Relaxed crystal structures

PaCI (P4/nmm), relaxed in r2SCAN+rVV10:
{"group": "P4/nmm", "origin": 2, "cell": {"a": 4.007, "c": 9.204}, "sites": [["Pa", "2c", 0.25, 0.25, 0.1215], ["C", "2a", 0.75, 0.25, 0], ["I", "2c", 0.25, 0.25, 0.6673]]}

TaCI (Pmmn), relaxed in r2SCAN+rVV10:
{"group": "Pmmn", "origin": 2, "cell": {"a": 4.197, "b": 3.612, "c": 9.016}, "sites": [["Ta", "2b", 0.25, 0.75, 0.0763], ["C", "2a", 0.25, 0.25, 0.9551], ["I", "2a", 0.25, 0.25, 0.3273]]}

ThCI (C2/m), relaxed in r2SCAN+rVV10:
{"group": "C2/m", "cell": {"a": 7.727, "b": 3.917, "c": 10.606, "beta": 93.26}, "sites": [["Th", "4i", 0.1493, 0, 0.1248], ["C", "4i", 0.4192, 0, 0.0293], ["I", "4i", 0.8346, 0, 0.3377]]}

PaCI (R-3m), relaxed in r2SCAN+rVV10:
{"group": "R-3m", "cell": {"a": 3.975, "c": 32.456}, "sites": [["Pa", "6c", 0, 0, 0.123], ["C", "6c", 0, 0, 0.1944], ["I", "6c", 0, 0, 0.3861]]}
